Relaxed surfaces of GeTi9S16 (P-3m1)

Miller indices refer to the conventional cell with roughly a = 6.9 Å, c = 11.7 Å. A slab's termination, or an adsorbate's site, needn't be the most stable one. Unless it was free, the lattice is the bulk crystal's, which may come from another functional.

A (10-11) slab (4 Ge, 64 S and 36 Ti atoms, net moment 9 μB), relaxed in r2SCAN with the first 50 atoms held:
104
Lattice="13.4854 0 0 -3.5888 13.4426 0 0 0 25.3838" pbc="T T F"
S 5.297 1.414 11.108
S 12.035 1.386 11.094
S 4.302 4.749 11.065
S 11.124 4.797 11.094
S 3.502 8.135 11.108
S 10.241 8.107 11.094
S 2.508 11.47 11.065
S 9.33 11.518 11.094
Ti 3.154 2.642 11.335
Ge 9.897 2.642 11.335
Ti 2.257 6.003 11.335
Ti 8.999 6.003 11.335
Ti 1.36 9.363 11.335
Ge 8.102 9.363 11.335
Ti 0.462 12.724 11.335
Ti 7.205 12.724 11.335
S 2.005 0.535 11.605
S 8.669 0.487 11.576
S 1.011 3.87 11.562
S 7.758 3.898 11.576
S 6.874 7.209 11.576
S 0.211 7.257 11.605
S -0.783 10.591 11.562
S 5.964 10.619 11.576
Ti 12.411 3.313 12.692
Ti 10.616 10.035 12.692
S 9.253 6.071 13.737
S 7.459 12.792 13.737
S 3.495 2.741 13.79
S 10.214 2.727 13.805
S 2.602 6.087 13.79
S 8.42 9.448 13.805
S 1.701 9.462 13.79
S 0.807 12.809 13.79
Ti 2.257 0.602 14.006
Ti 8.999 0.602 14.006
Ti 1.36 3.963 14.006
Ti 8.102 3.963 14.006
Ti 0.462 7.324 14.006
Ti 7.205 7.324 14.006
Ti -0.435 10.684 14.006
Ti 6.308 10.684 14.006
S 0.118 1.839 14.222
S -0.776 5.186 14.222
S 5.991 5.199 14.207
S -1.677 8.56 14.222
S -2.57 11.907 14.222
S 4.196 11.921 14.207
S 6.951 1.856 14.275
S 5.157 8.577 14.275
S 12.523 3.334 7.922
S 10.721 10.073 7.915
S 0.123 0.034 7.975
S -1.62 6.768 8.183
S 4.255 10.088 8.341
S 6.936 0.088 8.37
S 6.062 3.376 8.381
S 5.134 6.823 8.353
Ti 4.921 1.314 8.84
Ti 11.72 1.358 8.796
S 2.803 2.615 8.795
S 9.576 2.558 8.811
Ti 10.884 4.784 8.78
S 1.966 5.898 8.845
S 8.776 5.944 8.843
Ti 3.067 8.014 8.848
Ti 10.026 8.001 8.779
S 1.057 9.305 8.847
S 7.781 9.277 8.808
Ti 9.044 11.386 8.796
S 0.139 12.575 8.796
S 6.995 12.668 8.831
Ti 4.051 4.705 8.865
Ti 2.258 11.384 8.867
Ti 1.98 0.532 9.312
Ti 7.359 1.946 9.807
Ti 5.569 8.71 9.843
Ti 3.829 4.616 15.446
Ti 2.205 11.392 15.414
Ti 7.356 12.763 16.039
S -0.02 10.78 16.445
S 2.492 0.671 16.482
S 9.241 0.73 16.537
Ti 0.452 1.974 16.496
Ti 7.14 1.96 16.462
S 8.412 3.91 16.46
S 1.733 4.075 16.474
Ti -0.507 5.344 16.53
S 0.743 7.396 16.463
S 7.451 7.525 16.46
Ti -1.345 8.593 16.522
Ti 5.375 8.582 16.463
S 6.587 10.692 16.534
Ti -2.166 11.943 16.486
Ge 6.448 5.327 16.696
S 5.118 3.106 16.867
S 4.197 6.58 16.867
S 3.295 9.939 16.995
S 2.42 13.187 16.996
S 11.161 6.594 17.146
S 9.34 13.283 17.201
S 12.291 3.287 17.429
S 10.51 10.005 17.431
Ge 4.168 11.916 17.844

A (10-12) slab (3 Ge, 48 S and 27 Ti atoms, net moment 12.4 μB), relaxed in r2SCAN with the first 30 atoms held:
78
Lattice="6.9567 0 0 0 16.6927 0 0 0 27.8923" pbc="T T F"
Ti 0 3.646 11.849
Ge 3.478 3.646 11.849
Ti 0 11.993 11.849
Ti 3.478 11.993 11.849
S 1.713 5.374 12.178
S 5.243 5.374 12.178
S 1.732 13.718 12.203
S 5.225 13.718 12.203
S 3.478 8.084 13.588
S 0 16.469 13.573
S 0 8.166 13.661
S 3.478 16.51 13.658
Ti 1.739 1.472 13.934
Ti 5.218 1.472 13.934
Ti 1.739 9.818 13.934
Ti 5.218 9.818 13.934
Ti 0 13.959 13.9
Ti 3.478 5.677 13.967
S 0 3.127 14.209
S 3.478 11.471 14.206
S 3.478 3.167 14.294
S 0 11.552 14.279
S 1.746 5.919 15.664
S 5.21 5.919 15.664
S 1.765 14.263 15.689
S 5.192 14.263 15.689
Ti 0 7.644 16.018
Ti 3.478 7.644 16.018
Ge 0 15.99 16.018
Ti 3.478 15.99 16.018
S 1.922 6.435 7.388
S 5.035 6.435 7.388
Ge 0 7.959 7.548
S 1.751 9.768 8.059
S 5.206 9.768 8.059
Ti 3.478 8.092 8.16
S 3.478 4.008 9.236
S 0 4.12 9.431
S 0 12.515 9.396
S 3.478 12.671 9.424
S 0 15.723 9.512
Ti 1.714 5.766 9.64
Ti 5.243 5.766 9.64
Ti 0 10.077 9.637
S 3.478 15.95 9.693
Ti 1.724 14.222 9.945
Ti 5.233 14.222 9.945
S 0 7.511 9.955
Ti 3.478 1.697 10.142
S 3.478 7.402 10.283
S 1.592 1.797 11.508
S 5.365 1.797 11.508
S 1.717 10.29 11.485
S 5.239 10.29 11.485
S 1.747 1.004 16.368
S 5.21 1.004 16.368
S 1.734 9.399 16.358
S 5.223 9.399 16.358
S 3.478 3.909 17.624
S 0 3.827 17.68
Ti 3.478 9.756 17.884
Ti 1.724 13.777 17.962
Ti 5.233 13.777 17.962
Ti 1.746 5.631 18.08
Ti 5.211 5.631 18.08
Ti 0 1.367 18.236
S 0 7.238 18.414
S 3.478 12.114 18.353
S 0 12.267 18.375
S 3.478 7.371 18.482
S 3.478 15.352 18.455
S 0 15.47 18.499
Ti 3.478 3.421 19.792
S 1.682 1.741 19.931
S 5.274 1.741 19.931
Ti 0 3.507 19.962
S 1.795 5.001 20.484
S 5.162 5.001 20.484

A (10-11) slab (2 Ge, 32 S and 18 Ti atoms, net moment 5 μB), relaxed in r2SCAN with the first 26 atoms held:
52
Lattice="6.9567 0 0 3.4784 13.0291 0 0 0 24.3388" pbc="T T F"
S 3.478 5.382 10.02
S 5.192 11.985 10.049
S 8.722 11.985 10.049
S 6.957 5.482 10.063
Ti 1.739 3.729 10.29
Ti 5.218 3.729 10.29
Ti 3.478 10.243 10.29
Ge 6.957 10.243 10.29
S 3.478 1.975 10.517
S 5.192 8.501 10.531
S 8.722 8.501 10.531
S 6.957 2.076 10.56
Ti 6.957 12.845 11.647
S 1.746 4.084 12.745
S 5.21 4.084 12.745
S 3.478 10.506 12.692
S 6.957 10.572 12.76
Ti 3.478 2.336 12.961
Ti 6.957 2.336 12.961
Ti 5.218 8.85 12.961
Ti 8.696 8.85 12.961
S 1.746 0.588 13.177
S 5.21 0.588 13.177
S 3.478 7.129 13.162
S 6.957 7.195 13.23
Ti 3.478 4.855 14.275
S 6.957 12.909 6.85
S 6.957 0.151 7.126
S 5.275 6.739 7.292
S 8.638 6.739 7.292
Ti 5.153 11.736 7.729
Ti 8.76 11.736 7.729
S 1.772 3.448 7.8
S 5.185 3.448 7.8
Ti 3.478 5.139 7.827
Ti 6.957 5.056 7.797
S 6.957 9.899 7.762
S 3.478 9.988 7.83
Ti 6.957 7.667 8.77
Ti 3.478 10.402 14.994
S 3.478 2.723 15.432
Ti 6.957 7.461 15.415
Ti 1.781 0.95 15.451
Ti 5.176 0.95 15.451
S 6.957 2.568 15.451
S 5.292 9.132 15.495
S 8.621 9.132 15.495
S 1.757 5.711 15.88
S 5.2 5.711 15.88
S 3.478 12.431 16.179
S 6.957 12.699 16.391
Ge 3.478 7.016 16.72

A (10-13) slab (4 Ge, 64 S and 36 Ti atoms, net moment 15.9 μB), relaxed in r2SCAN with the first 35 atoms held:
104
Lattice="6.9567 0 0 3.4784 21.4507 0 0 0 27.5112" pbc="T T F"
S 3.478 2.141 11.955
S 6.957 2.207 12.043
S 5.243 12.929 12.025
S 8.67 12.929 12.025
Ti 6.957 4.641 12.138
S 6.957 7.167 12.306
S 5.225 17.862 12.306
S 8.689 17.862 12.306
S 3.478 7.19 12.397
Ti 1.739 8.76 12.989
Ti 5.218 8.76 12.989
Ti 3.478 19.485 12.989
Ti 6.957 19.485 12.989
S 6.957 10.33 13.58
S 3.478 10.353 13.672
S 5.225 21.109 13.672
S 8.689 21.109 13.672
Ti 3.478 12.879 13.839
S 3.478 15.313 13.935
S 1.765 4.591 13.952
S 5.192 4.591 13.952
S 6.957 15.379 14.022
Ti 3.478 6.222 14.611
Ge 6.957 6.222 14.611
Ti 5.218 16.947 14.611
Ti 8.696 16.947 14.611
S 3.478 18.515 15.2
S 1.765 7.852 15.27
S 5.192 7.852 15.27
S 6.957 18.581 15.288
Ti 6.957 21.016 15.383
S 3.478 2.091 15.551
S 6.957 2.114 15.642
S 5.21 12.785 15.55
S 8.703 12.785 15.55
Ti 6.957 1.831 7.501
S 6.957 4.187 7.455
S 3.478 4.327 7.494
S 5.038 14.886 7.51
S 8.876 14.886 7.51
Ge 6.957 16.371 7.982
S 6.957 7.283 8.133
Ti 1.752 5.772 8.355
Ti 5.204 5.772 8.355
S 3.478 7.495 8.482
Ti 3.478 16.364 8.609
S 3.478 12.134 8.794
S 5.208 18.022 8.831
S 8.706 18.022 8.831
S 1.741 1.54 9.045
S 5.216 1.54 9.045
S 6.957 12.204 9.094
Ti 3.478 9.873 9.469
Ti 5.263 13.799 9.576
Ti 8.65 13.799 9.576
Ti 3.478 3.125 9.75
Ti 6.957 3.203 9.8
S 6.957 15.44 10.248
S 1.757 4.817 10.481
S 5.199 4.817 10.481
S 3.478 15.257 10.541
Ti 6.957 18.007 10.489
S 1.563 9.491 10.644
S 5.393 9.491 10.644
S 6.957 20.411 10.691
S 3.478 20.461 10.778
Ti 1.737 0.581 11.371
Ti 5.22 0.581 11.371
Ti 6.957 11.231 11.384
Ge 3.478 11.419 11.475
Ti 3.478 14.415 16.19
Ti 1.774 3.652 16.262
Ti 5.182 3.652 16.262
Ti 6.957 14.38 16.252
S 3.478 5.242 16.841
S 6.957 5.286 16.915
S 5.218 16.054 16.901
S 8.695 16.054 16.901
S 6.957 10.336 17.109
S 3.478 10.431 17.073
Ti 6.957 7.783 17.168
S 5.174 20.845 17.159
S 8.74 20.845 17.159
Ti 6.957 1.192 17.86
Ti 5.222 12.017 17.864
Ti 8.692 12.017 17.864
Ge 3.478 1.214 18.089
S 1.67 2.723 18.505
S 5.286 2.723 18.505
S 6.957 13.54 18.516
Ti 3.478 16.082 18.474
S 3.478 13.645 18.576
S 1.687 7.846 18.883
S 5.269 7.846 18.883
Ti 3.478 9.53 19.103
S 6.957 18.274 19.101
Ti 5.278 19.882 19.234
Ti 8.635 19.882 19.234
Ti 6.957 9.556 19.275
S 3.478 18.2 19.557
S 3.478 21.368 19.999
S 1.789 10.925 20.094
S 5.167 10.925 20.094
S 6.957 21.312 20.152

A (20-21) slab (4 Ge, 64 S and 36 Ti atoms, net moment 11.2 μB), relaxed in r2SCAN with the first 39 atoms held:
104
Lattice="6.9567 0 0 3.4784 23.8775 0 0 0 26.2516" pbc="T T F"
S 3.478 8.786 11.479
S 6.957 8.865 11.53
S 5.192 20.713 11.522
S 8.722 20.713 11.522
Ti 3.478 1.32 11.638
S 3.478 17.559 11.722
S 6.957 17.666 11.741
S 1.746 5.724 11.753
S 5.21 5.724 11.753
Ti 3.478 4.069 12.355
Ti 6.957 4.069 12.355
Ti 5.218 16.008 12.355
Ti 8.696 16.008 12.355
S 1.746 2.414 12.957
S 5.21 2.414 12.957
S 3.478 14.35 12.969
S 6.957 14.457 12.988
Ti 3.478 6.819 13.072
S 1.713 11.303 13.188
S 5.243 11.303 13.188
S 3.478 23.151 13.18
S 6.957 23.23 13.231
Ge 3.478 9.659 13.812
Ti 6.957 9.659 13.812
Ti 5.218 21.597 13.812
Ti 8.696 21.597 13.812
S 1.713 8.015 14.437
S 5.243 8.015 14.437
S 3.478 19.965 14.393
S 6.957 20.044 14.445
S 6.957 4.86 14.636
Ti 3.478 12.498 14.553
S 3.478 4.968 14.656
S 5.21 16.903 14.668
S 8.703 16.903 14.668
Ti 1.739 3.309 15.27
Ti 5.218 3.309 15.27
Ti 3.478 15.248 15.27
Ti 6.957 15.248 15.27
S 3.478 0.26 6.921
S 6.957 0.624 7.123
Ge 6.957 11.104 7.093
S 5.299 12.878 7.375
S 8.614 12.878 7.375
Ti 5.141 23.234 8.058
Ti 8.772 23.234 8.058
S 3.478 5.876 8.432
Ti 3.478 11.407 8.394
S 6.957 21.438 8.509
S 1.79 9.821 8.565
S 5.166 9.821 8.565
S 3.478 21.555 8.55
S 6.957 6.191 8.658
S 5.25 18.306 8.784
S 8.664 18.306 8.784
Ti 6.957 13.669 8.853
Ti 1.691 4.924 9.565
Ti 5.266 4.924 9.565
Ti 3.478 16.836 9.614
Ti 6.957 16.836 9.572
S 5.221 15.137 9.931
S 8.693 15.137 9.931
S 6.957 3.255 10.043
Ti 6.957 19.473 10.017
S 3.478 3.151 10.061
S 1.678 0.159 10.237
S 5.279 0.159 10.237
S 3.478 12.088 10.506
S 6.957 12.116 10.468
Ge 6.957 22.324 10.826
Ti 1.709 10.39 10.887
Ti 5.248 10.39 10.887
Ti 3.478 22.303 10.976
S 3.478 1.631 15.67
S 6.957 1.561 15.717
S 5.222 13.555 15.906
S 8.691 13.555 15.906
Ti 3.478 18.195 16.038
S 5.26 22.473 16.138
S 8.653 22.473 16.138
S 6.957 10.381 16.23
S 3.478 10.496 16.212
Ti 6.957 20.869 16.505
Ti 1.762 8.783 16.617
Ti 5.194 8.783 16.617
Ti 6.957 5.285 16.901
Ti 3.478 23.581 17.303
S 3.478 16.219 17.539
S 5.168 19.382 17.503
S 8.745 19.382 17.503
S 1.811 4.068 17.647
S 5.145 4.068 17.647
S 6.957 16.112 17.57
S 6.957 7.485 17.727
S 3.478 7.663 17.722
Ti 3.478 2.293 17.812
Ge 3.478 20.873 17.833
Ti 6.957 2.387 17.872
Ti 5.262 14.449 18.057
Ti 8.652 14.449 18.057
S 1.67 0.881 18.692
S 5.286 0.881 18.692
S 6.957 13.232 19.034
S 3.478 13.525 19.221

A (10-12) slab (3 Ge, 48 S and 27 Ti atoms, net moment 12.4 μB), relaxed in r2SCAN with the first 26 atoms held:
78
Lattice="6.9567 0 0 0 16.6927 0 0 0 25.8385" pbc="T T F"
S 3.478 8.084 11.534
S 0 16.469 11.519
S 0 8.166 11.607
S 3.478 16.51 11.605
Ti 0 13.959 11.846
Ti 1.739 1.472 11.88
Ti 5.218 1.472 11.88
Ti 3.478 5.677 11.913
Ti 1.739 9.818 11.88
Ti 5.218 9.818 11.88
S 0 3.127 12.155
S 3.478 3.167 12.24
S 3.478 11.471 12.153
S 0 11.552 12.226
S 1.746 5.919 13.61
S 5.21 5.919 13.61
S 1.765 14.263 13.635
S 5.192 14.263 13.635
Ti 0 7.644 13.965
Ti 3.478 7.644 13.965
Ge 0 15.99 13.965
Ti 3.478 15.99 13.965
S 1.765 1.025 14.294
S 5.192 1.025 14.294
S 1.746 9.369 14.319
S 5.21 9.369 14.319
S 3.478 4.001 7.159
S 3.478 7.219 7.195
S 0 15.51 7.215
S 0 4.15 7.28
S 0 12.266 7.345
S 3.478 12.527 7.323
S 0 7.436 7.467
S 3.478 15.8 7.609
Ti 1.764 5.734 7.718
Ti 5.193 5.734 7.718
Ti 1.724 14.084 7.837
Ti 5.232 14.084 7.837
Ti 0 9.843 7.916
Ti 3.478 1.584 8.011
S 1.615 1.751 9.44
S 5.342 1.751 9.44
S 1.748 10.228 9.437
S 5.208 10.228 9.437
Ti 0 3.5 9.761
Ge 3.478 3.605 9.796
Ti 3.478 11.947 9.777
Ti 0 11.961 9.829
S 1.741 5.328 10.02
S 5.216 5.328 10.02
S 1.732 13.734 10.132
S 5.225 13.734 10.132
S 3.478 3.843 15.536
S 0 12.186 15.499
S 0 3.766 15.591
S 3.478 12.086 15.819
Ti 1.727 5.551 16.003
Ti 5.23 5.551 16.003
Ti 0 1.31 16.15
Ti 1.784 13.826 16.104
Ti 5.172 13.826 16.104
Ti 3.478 9.618 16.178
S 0 7.159 16.338
S 3.478 7.202 16.404
S 0 15.514 16.412
S 3.478 15.479 16.362
Ti 0 11.536 17.632
Ti 3.478 3.356 17.71
S 1.686 1.677 17.831
S 5.271 1.677 17.831
S 1.725 9.863 17.752
S 5.232 9.863 17.752
Ti 0 3.441 17.877
Ge 3.478 11.687 18.28
S 1.795 4.931 18.408
S 5.161 4.931 18.408
S 1.555 13.197 18.381
S 5.402 13.197 18.381

A (10-10) slab (2 Ge, 32 S and 18 Ti atoms, net moment 7.6 μB), relaxed in r2SCAN with the first 18 atoms held:
52
Lattice="6.9567 0 0 0 11.5525 0 0 0 25.7684" pbc="T T F"
Ti 0 0 11.375
Ge 3.478 0 11.375
Ti 3.478 2.935 11.375
Ti 0 5.776 11.375
Ti 3.478 5.776 11.375
Ti 3.478 8.618 11.375
S 1.746 4.326 12.375
S 5.21 4.326 12.375
S 1.713 10.119 12.394
S 5.243 10.119 12.394
S 0 1.344 13.383
S 3.478 1.433 13.413
S 0 7.117 13.383
S 3.478 7.226 13.375
Ti 1.739 0 14.387
Ti 5.218 0 14.387
Ti 1.739 5.776 14.387
Ti 5.218 5.776 14.387
S 3.478 0.775 7.072
S 3.478 6.542 7.119
S 0 1.067 7.152
S 0 6.878 7.236
Ti 1.689 0.13 8.394
Ti 5.268 0.13 8.394
Ti 1.693 5.91 8.454
Ti 5.264 5.91 8.454
S 0 4.415 9.337
S 3.478 10.106 9.322
S 0 10.195 9.326
S 3.478 4.322 9.382
S 1.677 1.48 10.295
S 5.279 1.48 10.295
S 1.728 7.264 10.354
S 5.228 7.264 10.354
S 0 4.21 15.302
S 3.478 4.296 15.276
S 0 10.051 15.255
S 3.478 10.062 15.266
S 1.784 1.327 16.46
S 5.172 1.327 16.46
S 1.738 7.117 16.602
S 5.219 7.117 16.602
Ti 3.478 11.354 17.102
Ti 0 2.765 17.247
Ti 3.478 5.443 17.21
Ti 0 5.499 17.24
Ti 0 8.862 17.172
S 1.669 4.231 18.364
S 5.288 4.231 18.364
Ge 0 0.207 18.472
S 1.661 10.165 18.455
S 5.296 10.165 18.455
